Relaxed structures from a DFT study of the reaction SiH2Cl2(g) → SiHCl2* + H* (dissociative adsorption; SiHCl2 goes to the Ge atom and H to the Si atom) at the two atoms of one dimer (bare Si and bare Ge) on clean Si0.75Ge0.25(001)-2×1, strained to the lattice of Si (−1.0%)

They can include metastable forms and reference structures, such as a clean host or a free molecule. Learned potentials proposed many of the starting structures, and made any amorphous part.

A slab (Cl2Ge28H34Si85), relaxed in r2SCAN+rVV10 with the first 64 atoms held:
149
Lattice="15.3748 0 0 0 15.3748 0 0 0 25" pbc="T T F"
H 1.922 0.796 6.033
H 5.766 0.796 6.033
H 9.609 0.796 6.033
H 13.453 0.758 6
H 1.922 3.047 6.033
H 5.766 3.047 6.033
H 9.609 3.047 6.033
H 13.453 3.085 6
H 1.922 4.64 6.033
H 5.766 4.64 6.033
H 9.609 4.602 6
H 13.453 4.602 6
H 1.922 6.891 6.033
H 5.766 6.891 6.033
H 9.609 6.929 6
H 13.453 6.929 6
H 1.922 8.446 6
H 5.766 8.483 6.033
H 9.609 8.483 6.033
H 13.453 8.483 6.033
H 5.766 10.735 6.033
H 9.609 10.735 6.033
H 13.453 10.735 6.033
H 1.922 10.773 6
H 1.922 12.327 6.033
H 5.766 12.327 6.033
H 9.609 12.327 6.033
H 13.453 12.327 6.033
H 1.922 14.579 6.033
H 5.766 14.579 6.033
H 9.609 14.579 6.033
H 13.453 14.579 6.033
Si 1.922 1.922 7.009
Si 5.766 1.922 7.009
Si 9.609 1.922 7.009
Ge 13.453 1.922 7.009
Si 1.922 5.766 7.009
Si 5.766 5.766 7.009
Ge 9.609 5.766 7.009
Ge 13.453 5.766 7.009
Ge 1.922 9.609 7.009
Si 5.766 9.609 7.009
Si 9.609 9.609 7.009
Si 13.453 9.609 7.009
Si 1.922 13.453 7.009
Si 5.766 13.453 7.009
Si 9.609 13.453 7.009
Si 13.453 13.453 7.009
Si 0 1.922 8.391
Ge 3.844 1.922 8.391
Si 7.687 1.922 8.391
Si 11.531 1.922 8.391
Ge 0 5.766 8.391
Si 3.844 5.766 8.391
Si 7.687 5.766 8.391
Si 11.531 5.766 8.391
Si 0 9.609 8.391
Si 3.844 9.609 8.391
Si 7.687 9.609 8.391
Si 11.531 9.609 8.391
Ge 0 13.453 8.391
Ge 3.844 13.453 8.391
Si 7.687 13.453 8.391
Si 11.531 13.453 8.391
Si 7.604 3.849 9.742
Si 11.555 3.844 9.741
Si 3.895 7.69 9.75
Si 7.655 11.528 9.743
Si 11.533 11.531 9.736
Si 7.675 0.001 9.761
Ge 11.586 -0.001 9.796
Si 15.359 0.025 9.774
Si 15.321 3.816 9.774
Si 3.841 3.868 9.773
Si 0.024 7.714 9.764
Ge 7.671 7.683 9.796
Ge 11.581 7.685 9.781
Si 3.842 11.51 9.763
Si 15.346 11.508 9.762
Ge 3.909 15.371 9.842
Si 1.964 7.696 11.046
Si 9.594 11.52 11.028
Si 1.909 0.01 11.08
Si 1.887 3.84 11.056
Ge 9.572 3.847 11.059
Si 9.641 7.676 11.115
Si 1.902 11.534 11.052
Si 9.6 15.372 11.082
Si 13.421 3.806 11.199
Si 5.726 3.853 11.197
Si 5.752 7.689 11.223
Ge 13.43 11.533 11.222
Ge 5.746 11.555 11.229
Si 13.509 0.006 11.25
Ge 13.531 7.712 11.264
Si 5.841 15.355 11.263
Si 1.908 1.925 12.4
Si 9.595 1.905 12.428
Si 1.907 5.77 12.38
Si 1.918 9.617 12.389
Si 9.639 9.619 12.389
Si 9.588 13.429 12.371
Si 1.92 13.46 12.391
Si 9.621 5.771 12.457
Si 13.409 1.918 12.634
Si 13.497 13.474 12.645
Ge 5.73 1.936 12.656
Ge 13.462 5.71 12.679
Ge 5.732 5.769 12.666
Ge 5.773 9.585 12.699
Si 13.456 9.636 12.702
Si 5.786 13.472 12.694
Si 3.694 1.829 13.945
Si 11.423 1.822 13.925
Si 0.13 5.644 13.949
Si 3.691 5.875 13.944
Si 3.706 9.469 13.946
Si 11.443 9.495 13.94
Si 0.104 9.739 13.932
Si 7.857 9.724 13.921
Si 0.108 13.335 13.929
Si 7.811 13.326 13.938
Si 3.744 13.598 13.911
Ge 11.457 13.555 13.933
Ge 0.044 2.024 13.964
Ge 7.765 2.04 14.032
Ge 7.79 5.689 14.031
Si 11.439 5.854 13.971
Si 10.577 3.841 14.708
Si 2.822 3.852 14.679
Si 0.961 7.697 14.655
Ge 2.863 11.544 14.736
Si 10.542 11.501 14.68
Si 0.978 15.35 14.7
Si 8.695 15.353 14.683
Si 8.673 7.74 14.84
Si 10.913 0.026 15.415
Si 3.162 7.678 15.396
Si 0.561 11.537 15.431
Si 8.317 11.518 15.412
Ge 3.266 0.006 15.537
Si 0.621 3.87 15.454
Ge 11.03 7.693 15.565
Ge 8.33 3.853 15.672
H 5.824 8.9 16.363
H 8.074 7.917 16.595
Si 6.706 8.135 17.256
Cl 5.986 6.275 17.604
Cl 7.076 9.127 18.978

A slab (Cl2Ge28H34Si85), relaxed in r2SCAN+rVV10 with the first 64 atoms held:
149
Lattice="15.3748 0 0 0 15.3748 0 0 0 25" pbc="T T F"
H 1.922 0.796 6.033
H 5.766 0.796 6.033
H 9.609 0.796 6.033
H 13.453 0.758 6
H 1.922 3.047 6.033
H 5.766 3.047 6.033
H 9.609 3.047 6.033
H 13.453 3.085 6
H 1.922 4.64 6.033
H 5.766 4.64 6.033
H 9.609 4.602 6
H 13.453 4.602 6
H 1.922 6.891 6.033
H 5.766 6.891 6.033
H 9.609 6.929 6
H 13.453 6.929 6
H 1.922 8.446 6
H 5.766 8.483 6.033
H 9.609 8.483 6.033
H 13.453 8.483 6.033
H 5.766 10.735 6.033
H 9.609 10.735 6.033
H 13.453 10.735 6.033
H 1.922 10.773 6
H 1.922 12.327 6.033
H 5.766 12.327 6.033
H 9.609 12.327 6.033
H 13.453 12.327 6.033
H 1.922 14.579 6.033
H 5.766 14.579 6.033
H 9.609 14.579 6.033
H 13.453 14.579 6.033
Si 1.922 1.922 7.009
Si 5.766 1.922 7.009
Si 9.609 1.922 7.009
Ge 13.453 1.922 7.009
Si 1.922 5.766 7.009
Si 5.766 5.766 7.009
Ge 9.609 5.766 7.009
Ge 13.453 5.766 7.009
Ge 1.922 9.609 7.009
Si 5.766 9.609 7.009
Si 9.609 9.609 7.009
Si 13.453 9.609 7.009
Si 1.922 13.453 7.009
Si 5.766 13.453 7.009
Si 9.609 13.453 7.009
Si 13.453 13.453 7.009
Si 0 1.922 8.391
Ge 3.844 1.922 8.391
Si 7.687 1.922 8.391
Si 11.531 1.922 8.391
Ge 0 5.766 8.391
Si 3.844 5.766 8.391
Si 7.687 5.766 8.391
Si 11.531 5.766 8.391
Si 0 9.609 8.391
Si 3.844 9.609 8.391
Si 7.687 9.609 8.391
Si 11.531 9.609 8.391
Ge 0 13.453 8.391
Ge 3.844 13.453 8.391
Si 7.687 13.453 8.391
Si 11.531 13.453 8.391
Si 7.608 3.848 9.741
Si 11.559 3.844 9.741
Si 3.894 7.691 9.748
Si 7.656 11.528 9.743
Si 11.533 11.53 9.739
Si 7.675 0.001 9.76
Ge 11.587 0 9.795
Si 15.358 0.025 9.774
Si 15.321 3.816 9.776
Si 3.841 3.867 9.769
Si 0.023 7.715 9.764
Ge 7.674 7.683 9.795
Ge 11.583 7.687 9.782
Si 3.839 11.51 9.763
Si 15.345 11.507 9.766
Ge 3.907 15.371 9.841
Si 1.964 7.697 11.045
Si 9.593 11.516 11.032
Si 1.908 0.01 11.08
Si 9.601 -0.001 11.08
Si 1.889 3.839 11.055
Ge 9.577 3.846 11.056
Si 9.643 7.68 11.115
Si 1.901 11.532 11.057
Si 5.726 3.85 11.189
Si 13.422 3.81 11.206
Si 5.752 7.692 11.219
Ge 13.429 11.529 11.231
Ge 5.745 11.555 11.225
Si 13.51 0.006 11.252
Ge 13.531 7.713 11.268
Si 5.841 15.354 11.259
Si 1.909 1.926 12.4
Si 9.594 1.907 12.429
Si 1.909 5.769 12.375
Si 9.634 5.771 12.449
Si 1.922 9.612 12.396
Si 9.634 9.617 12.401
Si 9.591 13.432 12.367
Si 1.922 13.461 12.394
Ge 5.729 1.936 12.649
Si 13.411 1.918 12.635
Si 13.497 13.473 12.649
Ge 13.466 5.716 12.689
Ge 5.728 5.766 12.65
Ge 5.774 9.588 12.696
Si 13.455 9.63 12.717
Si 5.788 13.473 12.688
Si 3.696 1.829 13.943
Si 11.424 1.82 13.926
Si 3.693 5.877 13.934
Si 3.716 9.466 13.949
Si 0.111 9.728 13.945
Si 7.846 9.727 13.932
Si 0.109 13.333 13.934
Si 7.814 13.328 13.93
Si 3.748 13.598 13.91
Ge 11.455 13.555 13.933
Ge 0.048 2.023 13.964
Ge 7.76 2.036 14.027
Si 0.142 5.649 13.955
Ge 7.79 5.695 13.995
Si 11.439 5.865 13.981
Si 11.435 9.495 13.958
Si 10.584 3.845 14.698
Si 2.829 3.854 14.676
Si 0.986 7.695 14.68
Ge 2.877 11.541 14.738
Si 10.526 11.504 14.678
Si 0.981 15.347 14.701
Si 8.696 15.353 14.681
Si 8.637 7.736 14.844
Si 10.911 0.026 15.416
Si 3.202 7.674 15.41
Si 0.577 11.536 15.431
Si 8.306 11.53 15.414
Ge 3.269 0.006 15.537
Si 0.632 3.87 15.455
Ge 8.335 3.863 15.638
Ge 10.992 7.693 15.581
H 5.714 5.7 16.555
Cl 7.343 8 17.204
Si 6.329 6.26 17.77
H 7.315 5.393 18.429
Cl 4.9 6.803 19.104

A slab (Cl2Ge28H34Si85), relaxed in r2SCAN+rVV10 with the first 64 atoms held:
149
Lattice="15.3748 0 0 0 15.3748 0 0 0 25" pbc="T T F"
H 1.922 0.796 6.033
H 5.766 0.796 6.033
H 9.609 0.796 6.033
H 13.453 0.758 6
H 1.922 3.047 6.033
H 5.766 3.047 6.033
H 9.609 3.047 6.033
H 13.453 3.085 6
H 1.922 4.64 6.033
H 5.766 4.64 6.033
H 9.609 4.602 6
H 13.453 4.602 6
H 1.922 6.891 6.033
H 5.766 6.891 6.033
H 9.609 6.929 6
H 13.453 6.929 6
H 1.922 8.446 6
H 5.766 8.483 6.033
H 9.609 8.483 6.033
H 13.453 8.483 6.033
H 5.766 10.735 6.033
H 9.609 10.735 6.033
H 13.453 10.735 6.033
H 1.922 10.773 6
H 1.922 12.327 6.033
H 5.766 12.327 6.033
H 9.609 12.327 6.033
H 13.453 12.327 6.033
H 1.922 14.579 6.033
H 5.766 14.579 6.033
H 9.609 14.579 6.033
H 13.453 14.579 6.033
Si 1.922 1.922 7.009
Si 5.766 1.922 7.009
Si 9.609 1.922 7.009
Ge 13.453 1.922 7.009
Si 1.922 5.766 7.009
Si 5.766 5.766 7.009
Ge 9.609 5.766 7.009
Ge 13.453 5.766 7.009
Ge 1.922 9.609 7.009
Si 5.766 9.609 7.009
Si 9.609 9.609 7.009
Si 13.453 9.609 7.009
Si 1.922 13.453 7.009
Si 5.766 13.453 7.009
Si 9.609 13.453 7.009
Si 13.453 13.453 7.009
Si 0 1.922 8.391
Ge 3.844 1.922 8.391
Si 7.687 1.922 8.391
Si 11.531 1.922 8.391
Ge 0 5.766 8.391
Si 3.844 5.766 8.391
Si 7.687 5.766 8.391
Si 11.531 5.766 8.391
Si 0 9.609 8.391
Si 3.844 9.609 8.391
Si 7.687 9.609 8.391
Si 11.531 9.609 8.391
Ge 0 13.453 8.391
Ge 3.844 13.453 8.391
Si 7.687 13.453 8.391
Si 11.531 13.453 8.391
Si 7.606 3.848 9.741
Si 11.557 3.844 9.742
Si 3.895 7.691 9.748
Si 7.656 11.528 9.742
Si 11.534 11.53 9.739
Si 7.675 0.001 9.761
Ge 11.587 0 9.795
Si 15.358 0.025 9.774
Si 15.32 3.816 9.775
Si 3.841 3.867 9.771
Si 0.022 7.714 9.763
Ge 7.673 7.684 9.796
Ge 11.582 7.686 9.783
Si 3.84 11.51 9.763
Si 15.346 11.507 9.764
Ge 3.908 15.372 9.841
Si 1.963 7.695 11.042
Si 9.593 11.515 11.031
Si 1.909 0.01 11.08
Si 9.6 0 11.08
Si 1.887 3.838 11.053
Ge 9.573 3.848 11.058
Si 9.642 7.678 11.117
Si 1.901 11.531 11.054
Si 13.422 3.809 11.204
Si 5.727 3.852 11.192
Si 5.752 7.69 11.22
Ge 13.431 11.529 11.228
Ge 5.745 11.556 11.225
Si 13.509 0.008 11.251
Ge 13.531 7.71 11.267
Si 5.84 15.357 11.261
Si 1.908 1.925 12.4
Si 9.593 1.907 12.431
Si 1.909 5.768 12.373
Si 1.917 9.611 12.39
Si 9.634 9.617 12.4
Si 9.589 13.431 12.363
Si 1.92 13.459 12.391
Si 9.624 5.772 12.454
Si 13.408 1.92 12.637
Si 13.499 13.474 12.645
Ge 5.731 1.939 12.654
Ge 13.463 5.713 12.689
Ge 5.735 5.767 12.656
Ge 5.77 9.588 12.694
Si 13.46 9.63 12.712
Si 5.783 13.474 12.688
Si 3.696 1.827 13.944
Si 11.421 1.827 13.93
Si 3.694 5.87 13.93
Si 3.708 9.458 13.944
Si 0.112 9.727 13.943
Si 7.843 9.731 13.929
Si 0.109 13.335 13.931
Si 7.811 13.346 13.925
Si 3.745 13.595 13.908
Ge 11.457 13.556 13.926
Ge 0.046 2.026 13.966
Ge 7.76 2.057 14.037
Si 0.142 5.648 13.952
Ge 7.79 5.708 14.016
Si 11.435 5.856 13.977
Si 11.444 9.486 13.951
Si 2.826 3.85 14.675
Si 10.568 3.844 14.714
Si 0.988 7.692 14.676
Ge 2.87 11.537 14.732
Si 10.549 11.499 14.67
Si 0.979 15.35 14.7
Si 8.694 15.37 14.679
Si 8.64 7.753 14.858
Si 10.911 0.025 15.412
Si 3.203 7.665 15.405
Si 0.574 11.535 15.428
Si 8.325 11.54 15.391
Ge 3.267 0.003 15.534
Si 0.626 3.872 15.458
Ge 10.999 7.69 15.57
Ge 8.316 3.877 15.672
H 5.678 9.806 16.36
Cl 7.583 7.852 17.316
Si 6.276 9.456 17.659
H 7.059 10.51 18.312
Cl 4.842 8.795 18.938
